Relaxed structures: amorphous Ta50Ti35Bi15 oxide

A learned potential made each cell by melting and quenching, and DFT then relaxed it at 0 K.

A cell of the glass, with its volume free (Bi5O67Ta15Ti11), relaxed in r2SCAN+rVV10:
98
Lattice="10.7972 0 0 0 10.7972 0 0 0 10.7972" pbc="T T T"
Ti 4.257 4.965 0.037
O 8.622 5.418 0.081
O 5.56 6.215 0.244
O 7.78 3.12 0.314
O 3.328 3.184 0.297
Ta 1.655 0.076 0.366
Ta 5.32 8.081 0.467
Bi 7.761 1.1 0.971
Ta 9.64 3.891 1.031
O 1.928 7.146 1.093
O 0.704 4.2 1.342
O 7.277 7.641 1.361
O 0.066 10.496 1.399
O 5.279 1.919 1.455
O 2.96 10.085 1.528
O 1.675 1.651 1.567
O 9.723 2.092 1.608
O 3.287 5.127 1.743
O 5.658 9.679 1.669
Ti 2.302 3.408 1.829
O 4.193 7.663 2.053
O 8.916 4.645 2.594
Ta 2.577 6.623 2.83
Ti 0.13 0.907 2.87
Ta 4.162 9.603 2.869
Bi 7.747 9.003 3.09
O 6.488 3.699 3.235
O 0.721 6.912 3.207
Ta 5.355 2.088 3.303
O 3.575 3.038 3.298
O 6.924 1.027 3.63
O 9.399 0.406 3.687
O 8.799 7.296 3.687
O 4.399 0.393 3.822
O 2.851 8.473 3.836
O 0.377 2.583 3.901
O 1.352 10.769 3.921
Ti 7.889 4.442 4.063
O 1.964 4.898 4.134
O 4.242 5.946 4.088
O 5.761 8.428 4.087
Ti 10.309 6.974 4.558
O 10 5.134 4.924
O 8.401 2.941 5.019
O 10.544 8.984 4.963
Ti 1.63 9.373 5.022
Ta 3.647 4.14 5.056
Ta 8.25 1.033 5.168
O 6.936 5.74 5.165
Ta 0.541 3.811 5.258
Ta 5.392 7.029 5.286
O 5.153 2.989 5.351
O 7.872 9.721 5.36
O 1.408 7.41 5.608
O 2.346 3.088 5.911
O 3.956 7.902 6.24
O 6.739 1.15 6.378
O 9.15 7.239 6.385
O 2.412 10.185 6.443
O 9.501 0.453 6.499
O 3.913 5.381 6.499
Ta 9.361 9.203 6.472
Ti 2.398 6.582 6.809
O 10.701 2.978 6.881
O 1.107 5.245 6.911
O 6.411 7.479 6.88
Ti 7.669 6.152 7.109
Ti 6.114 2.676 7.185
O 6.667 4.464 7.451
Bi 1.348 1.547 7.798
O 0.116 9.452 7.75
O 9.107 4.892 7.898
Bi 3.728 9.283 7.893
O 4.724 2.02 8.208
O 2.276 7.775 8.19
O 8.602 9.041 8.261
O 7.461 2.424 8.521
Ta 0.184 4.547 8.529
Bi 6.953 10.417 8.64
O 1.545 3.311 8.946
O 7.351 6.211 8.99
Ta 7.797 4.158 9.301
O 0.577 6.097 9.507
Ta 10.175 9.674 9.474
O 0.398 0.64 9.65
O 9.794 3.556 9.791
O 3.168 5.795 9.757
O 6.589 8.66 9.914
O 8.638 0.081 9.951
O 3.096 0.804 9.954
O 5.523 3.788 9.969
Ti 1.97 7.247 10.124
Ta 4.643 2.007 10.166
O 3.827 8.385 10.151
O 1.205 9.132 10.215
O 6.018 0.71 10.28
O 9.535 8.169 10.511
Ti 8.042 7.16 10.565

A cell of the glass, with its volume free (Bi4O68Ta16Ti11), relaxed in r2SCAN+rVV10:
99
Lattice="10.8013 0 0 0 10.8013 0 0 0 10.8013" pbc="T T T"
O 9.274 1.067 0.023
Ta 7.955 5.087 0.129
O 4.709 8.271 0.121
Ti 8.366 8.139 0.332
O 6.846 1.928 0.36
O 4.052 4.641 0.483
Ta 5.224 3.222 0.6
O 3.504 2.027 0.687
O 7.423 9.688 0.721
O 0.79 2.196 1.055
O 9.228 3.964 1.118
O 9.739 8.823 1.218
Ta 7.848 0.654 1.327
O 0.799 6.628 1.307
Ta 2.801 5.984 1.441
Ta 0.864 8.759 1.412
O 6.615 4.56 1.52
O 7.708 6.742 1.456
O 1.554 10.508 1.499
O 2.668 8.043 1.784
Ti 2.374 1.369 1.929
O 2.048 4.27 1.918
O 4.543 6.458 2.208
Bi 4.553 9.073 2.189
O 6.401 0.453 2.547
O 5.062 2.78 2.482
Ti 6.253 6.117 2.622
O 3.778 0.47 2.848
O 8.9 1.451 2.769
O 6.3 7.976 3.303
O 0.428 8.584 3.345
Ti 5.264 1.415 3.59
O 1.98 2.283 3.644
O 1.99 6.023 3.55
O 10.274 3.852 3.691
Ta 1.297 4.108 3.68
Ti 8.748 2.73 4.104
O 6.088 5.173 4.117
O 6.901 2.452 4.37
O 8.597 7.24 4.43
O 3.052 8.705 4.371
O 8.391 9.805 4.452
Ta 1.529 7.629 4.578
O 5.688 10.206 4.749
Ta 7.121 8.519 4.926
Bi 10.332 10.486 4.98
O 4.583 2.589 5.212
O 8.17 4.388 5.346
O 3.032 0.359 5.408
O 0.082 6.154 5.375
O 9.353 1.859 5.519
Ta 6.038 3.873 5.53
O 1.964 4.014 5.498
Ti 4.215 9.724 5.6
Ti 2.708 2.048 5.801
Ta 9.001 6.023 5.807
O 4.977 7.951 5.795
O 0.622 8.737 5.937
O 2.459 6.672 6.124
O 7.117 6.902 6.249
O 0.95 1.587 6.377
O 4.816 5.099 6.39
O 7.51 9.291 6.831
Ti 1.304 5.318 6.876
Ti 4.21 6.711 6.864
O 10.511 4.123 7.085
O 9.777 10.607 7.139
Ta 10.289 2.279 7.321
O 6.698 3.399 7.283
O 4.606 10.178 7.365
O 3.254 1.941 7.613
O 9.01 6.594 7.635
O 2.53 4.775 7.995
Ta 7.375 7.575 8.13
Bi 1.087 8.929 8.122
O 8.659 1.643 8.236
O 0.71 6.781 8.211
O 3.136 8.142 8.153
Ta 8.141 10.481 8.2
O 5.421 7.155 8.271
O 6.518 0.872 8.44
Ti 4.604 0.928 8.462
Ti 7.073 2.778 8.917
O 0.389 2.152 9.026
O 6.525 9.239 9.036
Ta 4.634 8.853 9.203
O 8.866 8.953 9.178
O 4.958 2.51 9.497
Bi 2.509 3.269 9.535
O 8.696 3.736 9.533
O 3.983 10.621 9.748
O 7.357 6.734 9.812
O 6.428 4.274 9.977
O 0.54 4.398 10.141
Ta 0.578 6.314 10.137
O 0.874 8.401 10.284
O 2.514 6.23 10.38
O 9.531 6.398 10.565
Ta 10.211 2.76 10.783

A cell of the glass, with its volume free (Bi5O67Ta15Ti11), relaxed in r2SCAN+rVV10:
98
Lattice="10.9762 0 0 0 10.9762 0 0 0 10.9762" pbc="T T T"
O 1.993 7.021 0.267
O 8.032 1.834 0.472
O 6.018 6.165 0.562
Ta 9.785 5.09 0.688
O 3.735 0.518 0.861
O 0.572 4.313 0.945
O 2.108 9.403 1.04
Ta 0.58 8.043 1.114
O 7.788 8.669 1.103
Bi 8.995 10.509 1.322
Ta 2.319 3.92 1.369
O 10.539 6.564 1.715
O 5.725 1.748 1.766
O 8.73 4.072 1.785
O 4.214 8.231 1.761
O 10.724 0.98 1.967
Ti 7.372 2.674 2.115
O 4.044 4.706 2.158
O 2.186 2.193 2.319
Ti 5.771 5.644 2.279
O 10.435 9.253 2.289
Ti 3.945 1.245 2.629
O 6.4 4.042 2.875
O 7.451 6.489 2.978
Ta 3.233 9.219 2.984
O 1.485 8.211 3.135
O 1.897 4.629 3.194
O 7.898 10.475 3.175
O 2.385 0.012 3.272
Ti 0.765 1.218 3.339
O 4.85 10.681 3.37
O 7.569 1.943 3.768
O 4.109 2.68 3.813
O 4.903 6.246 3.851
Ti 3.621 4.717 4.081
O 0.196 2.757 4.245
Ta 10.932 8.975 4.204
O 10.389 5.71 4.334
Ta 6.625 10.87 4.448
Ta 8.506 6.33 4.479
O 3.673 8.377 4.606
O 10.93 10.793 4.558
O 9.331 8.141 4.68
O 8.155 4.486 4.842
Ta 0.735 4.455 4.867
Ti 6.834 3.29 4.955
O 6.192 9.162 5.027
O 2.386 5.94 5.137
Ti 5.503 7.472 5.173
O 5.596 1.439 5.379
O 5.157 4.231 5.415
O 2.548 3.572 5.475
O 7.103 6.716 5.741
O 1.04 8.46 5.689
Ti 3.865 2.365 5.789
O 7.514 0.176 6.193
O 3.026 0.814 6.158
Ta 2.558 7.495 6.285
O 0.216 4.447 6.64
O 4.547 6.798 6.555
O 7.108 3.019 6.717
O 3.421 9.018 7.095
Ti 6.405 1.264 7.195
Bi 5.558 4.948 7.442
O 4.564 2.82 7.515
Bi 10.258 10.687 7.518
O 1.727 6.809 7.81
Ta 3.177 10.727 7.778
O 10.106 8.614 7.881
O 5.101 0.216 8
O 9.351 5.775 7.994
O 1.253 10.556 8
O 9.91 2.605 8.084
Ti 10.619 4.346 8.375
O 3.619 4.936 8.368
O 7.338 1.523 8.847
O 2.771 1.423 8.883
O 1.429 4.105 8.962
Ta 9.584 7.294 9.082
O 7.766 8.011 9.134
Ta 3.371 3.195 9.31
Ta 2.171 5.993 9.527
O 3.687 7.251 9.531
Ta 8.948 2.018 9.645
O 9.883 0.4 9.692
O 3.184 9.977 9.711
O 0.097 6.007 9.778
O 5.02 2.788 10.142
O 9.564 3.816 10.166
O 10.524 8.494 10.614
O 5.476 8.892 10.577
Bi 5.621 0.84 10.72
O 3.161 4.762 10.746
O 8.634 6.356 10.748
Bi 1.802 0.416 10.766
Ta 6.932 7.711 10.826
Ti 3.638 8.507 10.812
O 2.361 2.567 10.931

A cell of the glass, with its volume free (Bi4O68Ta16Ti11), relaxed in r2SCAN+rVV10:
99
Lattice="11.0008 0 0 0 11.0008 0 0 0 11.0008" pbc="T T T"
Ti 8.853 5.812 0.042
O 2.809 1.849 0.242
Ta 5.631 7.495 0.154
Bi 0.818 0.711 0.497
O 5.353 3.734 0.483
O 7.613 7.246 0.498
O 2.328 9.932 0.591
O 2.371 5.93 0.745
O 8.77 9.519 0.865
O 8.435 4.316 1.03
O 10.87 2.647 1.108
O 5.777 9.377 1.168
Ta 7.176 10.978 1.258
O 5.691 1.081 1.426
O 8.41 1.378 1.483
O 4.768 7.155 1.81
Ti 4.929 2.676 1.87
Ta 9.376 3.003 2.04
O 9.618 6.937 2.29
Ti 3.035 6.367 2.361
Ti 4.353 9.166 2.491
Ti 8.993 8.688 2.657
O 3.713 10.869 2.703
O 0.945 0.666 2.756
O 2.722 8.162 2.833
O 3.355 2.594 2.985
O 7.569 10.125 3.004
O 6.078 3.22 3.072
O 10.221 4.406 3.089
O 4.155 5.019 3.135
O 10.371 9.506 3.31
O 1.75 5.544 3.437
Ta 2.551 0.927 3.742
O 7.59 5.241 3.671
O 9.095 2.154 3.918
Ta 9.348 5.86 3.878
O 5.22 9.162 4.052
Ta 2.584 4.063 4.338
Ta 5.805 4.781 4.317
O 8.481 7.766 4.377
O 1.523 2.493 4.576
Bi 10.48 0.285 4.667
Bi 1.357 8.141 4.811
Ti 6.859 10.441 4.781
O 1.724 10.417 4.924
O 5.705 6.526 4.959
O 6.634 1.154 5.093
O 10.638 6.343 5.231
O 3.189 7.26 5.314
O 3.578 0.91 5.443
O 4.205 3.988 5.363
O 8.586 10.27 5.397
Ti 8.247 2.7 5.493
O 6.747 3.707 5.658
O 9.343 4.251 5.65
Ta 4.804 8.052 5.877
O 1.671 4.665 5.972
Ti 8.354 8.395 6.146
O 6.574 9.099 6.131
O 3.93 9.633 6.482
Ta 10.961 4.905 6.625
Bi 5.019 2.196 6.702
O 10.071 8.559 6.767
O 0.576 0.469 6.944
Ta 2.513 10.867 6.869
O 8.751 1.689 6.996
O 7.834 6.925 7.137
O 1.564 8.87 7.096
O 5.018 7.195 7.537
O 2.963 1.701 7.651
O 10.788 3.412 7.748
O 6.175 0.61 7.764
O 6.052 4.679 7.994
O 0.162 6.208 7.96
Ti 10.737 1.623 8.151
Ti 6.487 6.435 8.26
Ta 0.163 8.182 8.259
O 8.433 9.89 8.351
Ta 7.796 0.786 8.598
O 2.982 10.523 8.767
O 4.707 2.855 9.125
O 9.638 1.016 9.399
O 1.087 1.653 9.388
O 6.645 8.154 9.425
Ta 2.839 2.508 9.483
O 7.345 2.455 9.541
O 2.175 4.254 9.46
O 1.682 7.386 9.537
O 0.555 9.597 9.474
O 7.891 5.259 9.642
O 9.613 7.753 9.587
Ta 6.221 3.939 9.781
Ta 8.247 8.95 10.01
Ta 2.505 9.175 9.961
O 5.517 5.899 10.168
Ti 1.367 5.703 10.271
O 4.147 8.27 10.262
O 7.275 10.809 10.332
O 10.672 5.53 10.785

A cell of the glass, with its volume free (Bi5O67Ta15Ti11), relaxed in r2SCAN+rVV10:
98
Lattice="11.1781 0 0 0 11.1781 0 0 0 11.1781" pbc="T T T"
Ti 3.869 10.164 0.064
Ti 4.301 1.975 0.355
Ta 9.895 10.588 0.351
O 4.583 8.449 0.641
Ti 6.557 8.719 0.617
O 8.373 9.355 0.82
O 3.106 5.331 0.934
O 2.374 9.465 0.892
O 10.855 0.826 1.056
Ti 3.039 7.356 1.083
O 4.384 0.209 1.366
O 10.887 9.283 1.625
O 0.594 4.575 1.727
Bi 9.418 7.532 1.823
O 3.791 2.819 1.904
Bi 1.123 2.123 1.975
O 5.938 4.385 2.051
O 6.893 7.68 2.208
Ta 4.14 4.682 2.483
O 9.005 4.998 2.55
O 4.243 6.702 2.596
O 2.042 7.654 2.615
Ta 1.39 9.551 2.659
O 1.797 0.178 2.879
Ta 10.685 4.909 3.318
O 10.902 6.724 3.259
O 5.897 9.905 3.288
O 10.676 2.688 3.401
Bi 4.28 0.104 3.628
O 2.565 4.313 3.646
O 8.817 8.571 3.611
Bi 7.234 4.439 3.782
O 7.909 2.332 3.879
O 3.121 9.452 3.862
Ta 6.821 8.422 3.99
Ti 3.492 7.574 4.104
O 9.659 11.102 4.053
O 0.408 9.274 4.304
O 4.934 4.988 4.451
Ta 9.481 1.674 4.557
O 7.193 6.663 4.787
O 5.135 7.888 5.012
Ta 9.916 9.369 5.101
O 10.372 4.603 5.18
O 2.735 6.47 5.219
O 3.838 2.567 5.403
Ta 3.239 4.411 5.458
O 5.613 0.392 5.611
O 7.662 9.506 5.592
O 10.096 7.662 5.96
O 10.6 2.113 6.105
Ti 5.866 6.213 6.08
O 8.327 1.069 6.222
O 1.635 4.099 6.354
O 7.019 4.843 6.449
O 10.334 10.206 6.745
Ta 7.076 10.992 6.684
Ti 4.559 1.603 6.813
O 3.325 11.093 6.777
Ta 11.019 3.814 6.887
O 4.241 5.14 7.028
O 5.989 2.666 7.102
Ti 11.051 7.605 7.466
O 6.136 7.142 7.637
O 1.404 8.676 7.563
O 11.169 5.766 7.682
O 9.288 4.09 7.808
O 3.363 2.526 8.019
Ta 7.286 3.744 8.059
Ta 2.381 10.215 8.065
O 5.745 0.343 8.162
Bi 10.021 0.496 8.285
O 0.472 2.837 8.443
O 8.022 10.627 8.396
O 1.363 0.491 8.699
O 9.837 7.523 8.805
O 7.798 2.137 8.916
Ti 3.904 4.677 8.908
Ti 9.699 5.709 9.005
O 5.817 4.41 9.12
O 7.879 5.455 9.19
Ti 6.168 6.407 9.289
Ta 2.079 2.286 9.422
O 2.075 4.706 9.364
O 3.529 9.736 9.417
O 4.341 6.278 9.632
Ta 6.878 0.558 9.797
O 10.598 10.208 9.886
O 3.774 3.26 10.31
O 10.614 5.311 10.505
O 3.012 0.904 10.611
O 6.866 7.5 10.572
O 8.49 0.489 10.835
O 6.004 10.258 10.764
O 5.975 1.809 10.881
O 1.248 3.011 11.028
Ta 1.246 5.082 11.117
O 1.587 6.965 11.135

A cell of the glass, with its volume free (Bi5O70Ta17Ti10), relaxed in r2SCAN+rVV10:
102
Lattice="11.1866 0 0 0 11.1866 0 0 0 11.1866" pbc="T T T"
Ta 6.64 6.201 0.034
O 6.383 8.485 0.088
O 8.373 6.989 0.272
Ti 1.019 9.747 0.375
Ta 7.68 3.338 0.489
O 4.841 6.458 0.51
Ta 3.079 3.59 0.561
O 9.415 4.016 0.718
O 4.914 10.733 0.761
O 10.181 10.832 1.032
O 1.929 0.085 1.222
Ta 11.14 3.266 1.208
O 11.039 6.321 1.176
O 2.489 5.643 1.493
O 6.995 4.991 1.604
O 4.493 4.128 1.673
O 1.513 8.442 1.749
Ta 5.993 9.515 1.71
O 1.871 2.645 1.875
O 6.926 2.484 1.981
O 7.795 9.903 1.974
Ti 4.153 6.146 2.159
Ti 1.196 6.8 2.306
O 5.048 8.041 2.488
O 10.783 1.997 2.715
O 0.024 4.422 2.831
Ta 9.593 10.213 2.752
Ta 1.462 0.905 2.986
Ti 6.042 3.775 3.015
O 9.851 8.393 3.041
O 0.284 10.69 3.33
O 5.514 10.555 3.399
O 5.178 5.489 3.586
O 4.879 2.498 3.67
O 2.884 6.732 3.685
O 3.035 0.422 3.884
O 0.432 6.859 4.102
O 7.792 7.013 4.085
O 8.803 11.028 4.176
Ta 10.85 3.338 4.35
Ta 9.673 7.061 4.424
Bi 3.925 8.891 4.391
O 7.089 4.263 4.507
Ta 4.943 0.834 4.552
O 9.016 2.681 4.643
O 1.095 2.038 4.702
O 9.696 5.155 4.761
Ti 6.323 6.269 4.845
O 1.127 4.486 5.226
O 6.564 1.317 5.404
Ta 1.998 6.179 5.379
O 5.294 7.605 5.392
O 2.49 8.084 5.935
Bi 8.792 0.872 6.024
Ta 8.385 4.224 6.049
O 4.745 10.369 5.964
O 9.695 7.796 6.104
O 4.204 1.654 6.222
O 3.433 5.357 6.241
O 10.666 10.848 6.404
Bi 2.374 2.941 6.539
O 10.276 3.201 6.492
O 6.817 5.56 6.543
O 0.892 6.654 6.991
Ti 5.859 2.152 7.122
O 7.656 2.931 7.167
O 9.312 5.43 7.383
O 2.174 10.303 7.61
Ta 10.286 6.988 7.836
Ta 2.137 8.325 7.805
O 1.078 1.625 7.903
O 5.033 3.558 7.92
Ta 4.988 10.239 7.87
O 6.174 0.673 8.008
Bi 5.084 5.675 7.966
Ta 0.398 10.922 7.984
O 4.047 8.577 8.085
O 1.459 4.223 8.247
O 0.238 8.798 8.153
O 6.574 9.291 8.296
O 9.829 0.915 8.601
Bi 10.711 3.054 8.575
O 9.069 7.788 9.027
O 2.356 6.961 9.151
O 4.109 11.132 9.289
O 6.609 6.739 9.382
O 11.008 6.059 9.498
Ti 1.772 5.31 9.622
Ti 7.481 8.601 9.687
O 0.196 10.799 9.97
O 3.419 4.634 10.156
O 8.37 10.139 10.204
O 6.778 4.384 10.377
Ta 9.57 0.386 10.486
O 2.468 9.623 10.567
O 8.2 1.751 10.762
Ti 3.478 0.031 10.979
Ti 10.145 6.986 10.953
O 10.865 8.552 11.044
O 3.521 1.931 11.067
O 10.786 1.933 11.103
O 1.158 4.114 11.095
